Relaxed surfaces of Ti6N3O7 (Cm)

Miller indices refer to the conventional cell with roughly a = 9.6 Å, b = 3.8 Å, c = 10.0 Å, beta = 90.3°. A slab's termination, or an adsorbate's site, needn't be the most stable one. Unless it was free, the lattice is the bulk crystal's, which may come from another functional.

A (110) slab (9 N, 21 O and 18 Ti atoms), relaxed in r2SCAN with the first 16 atoms held:
48
Lattice="5.1454 0 0 -0.0702 9.9159 0 0 0 24.068" pbc="T T F"
O 0.891 5.589 10.904
N 0.95 9.241 10.938
N 1.609 2.465 11.183
Ti 1.888 7.503 11.309
Ti 2.416 0.648 11.501
Ti 2.43 4.235 11.517
O 3.26 6.107 11.855
O 3.259 8.713 11.862
O 4.164 1.149 12.203
O 4.096 3.762 12.183
Ti 4.905 5.666 12.513
Ti 4.919 9.216 12.529
Ti 0.277 2.449 12.711
N 0.599 7.394 12.855
O 1.311 4.305 13.131
O 1.419 0.693 13.164
O 2.479 5.652 7.427
N 2.496 9.151 7.364
N 3.185 2.485 7.69
Ti 3.278 7.503 7.904
Ti 3.793 0.618 8.02
Ti 3.787 4.233 8.06
O 4.829 6.12 8.068
O 4.72 8.693 8.387
O 0.519 1.139 8.505
O 0.44 3.798 8.618
Ti 1.207 5.635 8.868
Ti 1.224 9.246 8.941
Ti 1.747 2.449 9.113
N 2.099 7.404 9.34
O 2.883 0.668 9.606
O 2.812 4.302 9.616
O 4.582 5.597 14.436
N 4.622 9.231 14.484
N 0.128 2.452 14.696
Ti 0.466 7.469 14.896
Ti 1.032 0.617 15.106
Ti 1.035 4.264 15.128
O 1.806 6.069 15.47
O 1.799 8.738 15.494
O 2.668 1.153 15.837
O 2.601 3.719 15.834
Ti 3.596 5.659 15.989
Ti 3.612 9.217 15.996
Ti 4.109 2.432 16.12
N 4.219 7.395 16.382
O 4.894 4.202 16.624
O 4.959 0.756 16.684

A (010) slab (18 N, 42 O and 36 Ti atoms), relaxed in r2SCAN:
96
Lattice="9.5521 0 0 -0.0756 9.9159 0 0 0 24.272" pbc="T T F"
O 0.438 1.13 7.064
O 9.117 6.077 7.051
O 2.885 0.8 7.33
O 0.365 3.756 7.319
O 2.794 4.209 7.346
N 6.674 9.139 7.301
Ti 8.139 0.617 7.45
N 7.405 2.485 7.377
Ti 1.332 5.673 7.444
O 6.665 5.685 7.382
N 2.097 7.42 7.351
O 9.127 8.721 7.392
Ti 1.8 2.466 7.512
Ti 8.118 4.25 7.479
Ti 7.647 7.506 7.509
Ti 1.377 9.252 7.46
Ti 3.408 0.657 9.192
O 5.262 1.153 9.178
Ti 6.659 2.457 9.206
O 5.2 3.787 9.2
Ti 3.405 4.264 9.192
Ti 6.059 5.664 9.187
O 4.261 6.1 9.183
Ti 2.779 7.49 9.215
O 4.262 8.74 9.191
Ti 6.068 9.229 9.194
O 7.865 0.673 9.26
N 2.407 2.475 9.279
O 7.77 4.323 9.295
O 1.673 5.62 9.272
N 7.035 7.414 9.288
N 1.749 9.259 9.252
O 3.046 0.702 11.127
O 2.936 4.321 11.129
Ti 8.111 0.666 11.233
O 0.451 1.166 11.199
Ti 1.797 2.46 11.217
N 7.266 2.475 11.181
O 0.39 3.784 11.23
Ti 8.143 4.248 11.246
O 6.506 5.604 11.155
Ti 1.266 5.686 11.224
O 9.051 6.125 11.227
N 2.172 7.421 11.167
Ti 7.584 7.524 11.224
O 9.048 8.73 11.226
Ti 1.279 9.233 11.208
N 6.542 9.257 11.158
Ti 3.335 0.666 13.039
O 5.166 3.784 13.042
Ti 3.367 4.248 13.026
Ti 6.042 5.686 13.048
O 4.275 6.125 13.045
Ti 2.808 7.524 13.048
O 4.272 8.73 13.046
O 7.822 0.702 13.145
O 5.227 1.166 13.073
N 2.49 2.475 13.091
Ti 6.573 2.46 13.055
O 7.712 4.321 13.143
O 1.73 5.604 13.117
N 6.948 7.421 13.105
Ti 6.055 9.233 13.064
N 1.766 9.257 13.114
O 3.088 0.673 15.012
N 7.183 2.475 14.993
O 2.994 4.323 14.977
O 6.449 5.62 15
N 2.259 7.414 14.984
N 6.525 9.259 15.02
Ti 8.184 0.657 15.081
O 0.486 1.153 15.094
Ti 1.883 2.457 15.066
O 0.424 3.787 15.072
Ti 8.181 4.264 15.08
Ti 1.283 5.664 15.085
O 9.037 6.1 15.089
Ti 7.555 7.49 15.057
O 9.038 8.74 15.081
Ti 1.292 9.229 15.078
Ti 3.363 0.617 16.822
Ti 6.576 2.466 16.76
Ti 3.342 4.25 16.793
Ti 6.108 5.673 16.828
Ti 2.871 7.506 16.763
Ti 6.153 9.252 16.812
O 7.661 0.8 16.942
N 2.629 2.485 16.895
O 7.57 4.209 16.926
O 1.889 5.685 16.89
N 6.873 7.42 16.921
O 4.351 8.721 16.88
O 5.141 3.756 16.953
N 1.898 9.139 16.971
O 5.214 1.13 17.208
O 4.341 6.077 17.221

A (20-3) slab (12 N, 28 O and 24 Ti atoms), relaxed in r2SCAN with the first 28 atoms held:
64
Lattice="3.8288 0 0 1.9144 17.3625 0 0 0 25.3208" pbc="T T F"
O 1.914 10.549 10.665
O 3.829 0.715 10.793
Ti 1.914 12.454 10.816
Ti 1.914 0.399 11.104
O 1.914 6.603 11.096
Ti 3.829 6.38 11.312
Ti 1.914 8.793 11.272
Ti 3.829 14.754 11.45
N 3.829 8.371 11.541
Ti 3.829 2.691 11.681
O 1.914 14.43 11.775
O 3.829 4.546 11.975
N 1.914 2.136 12.053
O 3.829 16.557 12.516
O 1.914 12.037 12.805
N 1.914 9.103 13.275
O 3.829 6.629 13.393
Ti 3.829 8.534 13.544
O 3.829 14.157 13.52
O 3.829 2.683 13.824
Ti 1.914 13.841 13.831
Ti 1.914 2.46 14.04
Ti 3.829 4.873 14
Ti 1.914 10.833 14.177
N 1.914 4.45 14.269
Ti 3.829 16.133 14.409
O 3.829 10.509 14.503
O 1.914 0.626 14.703
O 3.829 2.604 7.39
O 3.829 14.463 7.811
N 1.914 16.857 7.872
O 1.914 4.799 8.041
Ti 3.829 16.236 8.203
O 3.829 10.59 8.292
Ti 3.829 4.196 8.355
Ti 3.829 1.248 8.624
Ti 3.829 12.778 8.599
Ti 1.914 10.376 8.745
N 1.914 12.32 8.708
O 1.914 8.384 9.025
O 1.914 0.976 9.053
Ti 1.914 6.521 9.126
N 3.829 6.05 9.361
O 3.829 3.141 9.815
O 3.829 15.952 10.066
N 3.829 13.015 10.514
N 1.914 15.601 14.758
O 1.914 12.667 15.236
O 3.829 8.084 15.471
N 3.829 5.11 15.984
Ti 1.914 4.644 16.173
O 1.914 10.262 16.24
O 1.914 2.716 16.325
O 3.829 16.106 16.519
Ti 1.914 0.856 16.636
Ti 3.829 9.988 16.661
Ti 1.914 15.833 16.698
Ti 3.829 7.054 16.908
N 3.829 0.422 17.13
Ti 1.914 12.38 17.101
O 1.914 6.449 17.162
N 3.829 11.746 17.414
O 1.914 14.146 17.53
O 3.829 8.621 17.897

A (10-1) slab (9 N, 21 O and 18 Ti atoms), relaxed in r2SCAN with the first 18 atoms held:
48
Lattice="3.8288 0 0 0 13.7159 0 0 0 24.7202" pbc="T T F"
Ti 0 7.613 10.465
O 1.914 13.454 10.803
O 0 1.958 11.082
Ti 1.914 1.71 11.45
O 0 5.948 11.479
Ti 0 4.071 11.56
N 1.914 10.672 11.847
N 1.914 3.601 12.034
Ti 0 10.167 12.223
Ti 1.914 12.547 12.387
O 0 8.27 12.454
O 0 12.294 12.77
O 1.914 0.81 13.073
Ti 0 6.67 13.398
O 0 4.489 13.661
N 1.914 6.31 13.746
Ti 1.914 4.313 13.917
O 0 10.154 14.256
O 0 3.114 7.361
O 1.914 5.361 7.567
Ti 0 4.866 7.985
O 1.914 8.984 8.01
Ti 1.914 7.238 8.376
N 0 0.222 8.461
N 0 6.822 8.679
Ti 0 2.076 8.855
O 1.914 11.64 8.873
Ti 1.914 13.44 8.909
O 1.914 1.883 9.34
O 0 4.123 9.641
Ti 1.914 9.991 9.631
N 0 9.637 10.232
O 1.914 7.736 10.278
O 1.914 12.369 14.54
Ti 1.914 0.681 14.985
O 1.914 2.73 15.015
Ti 0 12.095 14.999
N 0 7.379 15.293
N 0 0.377 15.485
Ti 1.914 6.937 15.564
Ti 0 9.333 15.847
O 1.914 5.139 16.19
O 1.914 8.888 16.266
O 0 11.159 16.518
Ti 1.914 3.375 16.762
Ti 0 1.187 17.235
N 0 3.046 17.276
O 1.914 1.073 17.372
